Relaxed structures: Fm-3m KCl(100) on F-43m CdTe(110)

3 cells of KCl(100) on 2 of CdTe(110), with [011] along [1-10]; the film is strained by +4.6% and −1.4% in the plane and −0.2% along its normal. The learned potential PET-MAD placed the film on the substrate, for up to three pairs of terminations. DFT then relaxed up to 6 Å on each side of the interface, with the rest of the substrate held and the rest of the film rigid, and the same atoms of each slab alone.

The interface (20 Cd, 18 Cl, 18 K and 20 Te atoms), relaxed in r2SCAN+rVV10:
76
Lattice="4.6152 0 0 0 13.0538 0 0 0 53.76" pbc="T T F"
Te 4.613 5.041 7.015
Te 4.613 11.568 7.015
Cd 2.304 3.733 7.821
Cd 2.304 10.26 7.821
Cd 4.614 6.459 9.435
Cd 4.614 12.986 9.435
Te 2.305 1.579 9.563
Te 2.305 8.106 9.563
Cd 2.308 3.264 11.826
Te 0 4.895 11.826
Cd 2.308 9.79 11.826
Te 0 11.422 11.826
Cd 0 0 14.133
Te 2.308 1.632 14.133
Cd 0 6.527 14.133
Te 2.308 8.159 14.133
Cd 2.308 3.264 16.441
Te 0 4.895 16.441
Cd 2.308 9.79 16.441
Te 0 11.422 16.441
Cd 0 0 18.749
Te 2.308 1.632 18.749
Cd 0 6.527 18.749
Te 2.308 8.159 18.749
Cd 2.308 3.264 21.056
Te 0 4.895 21.056
Cd 2.308 9.79 21.056
Te 0 11.422 21.056
Cd 0 0 23.364
Te 2.308 1.632 23.364
Cd 0 6.527 23.364
Te 2.308 8.159 23.364
Te 4.609 4.849 25.615
Cd 2.302 3.208 25.687
Cd 2.3 9.841 25.665
Te 4.607 11.465 25.738
Cd 4.607 7.026 27.305
Cd 4.604 0.246 27.919
Te 2.295 1.778 28.034
Te 2.299 8.307 28.068
Cl 4.599 12.473 30.593
K 2.291 10.226 31.018
K 2.305 6.006 31.145
K 2.312 1.777 31.304
Cl 0.005 3.867 31.292
Cl 4.606 8.143 31.321
Cl 2.299 10.373 34.216
Cl 2.301 1.568 34.317
K 4.609 3.841 34.322
Cl 2.303 5.976 34.314
K 4.611 8.138 34.317
K 4.606 12.472 34.259
K 2.304 1.619 37.402
Cl 4.612 3.795 37.402
K 2.304 5.971 37.402
Cl 4.612 8.146 37.402
K 2.304 10.322 37.402
Cl 4.612 12.498 37.402
Cl 2.304 1.619 40.517
K 4.612 3.795 40.517
Cl 2.304 5.971 40.517
K 4.612 8.146 40.517
Cl 2.304 10.322 40.517
K 4.612 12.498 40.517
K 2.315 1.627 43.635
Cl 4.606 3.793 43.632
K 2.315 5.978 43.635
Cl 4.606 8.144 43.632
K 2.315 10.33 43.635
Cl 4.606 12.496 43.632
Cl 2.303 1.617 46.745
K 4.611 3.795 46.726
Cl 2.303 5.968 46.745
K 4.611 8.146 46.726
Cl 2.303 10.319 46.745
K 4.611 12.497 46.726

The strained slab of Fm-3m KCl(100) alone (18 Cl and 18 K atoms), relaxed in r2SCAN+rVV10:
36
Lattice="4.6152 0 0 0 13.0538 0 0 0 28.8" pbc="T T F"
Cl 4.605 3.788 6.617
K 2.298 5.964 6.645
Cl 4.61 8.148 6.623
K 2.311 10.316 6.647
Cl 4.61 12.492 6.622
K 2.297 1.613 6.652
Cl 2.295 1.618 9.736
K 4.608 3.801 9.722
Cl 2.297 5.976 9.73
K 4.606 8.149 9.727
Cl 2.295 10.323 9.731
K 4.595 12.496 9.723
K 2.304 1.619 12.841
Cl 4.612 3.795 12.841
K 2.304 5.971 12.841
Cl 4.612 8.146 12.841
K 2.304 10.322 12.841
Cl 4.612 12.498 12.841
Cl 2.304 1.619 15.955
K 4.612 3.795 15.955
Cl 2.304 5.971 15.955
K 4.612 8.146 15.955
Cl 2.304 10.322 15.955
K 4.612 12.498 15.955
K 2.315 1.627 19.073
Cl 4.606 3.793 19.07
K 2.315 5.978 19.073
Cl 4.606 8.144 19.07
K 2.315 10.33 19.073
Cl 4.606 12.496 19.07
Cl 2.303 1.617 22.183
K 4.611 3.795 22.164
Cl 2.303 5.968 22.183
K 4.611 8.146 22.164
Cl 2.303 10.319 22.183
K 4.611 12.497 22.164
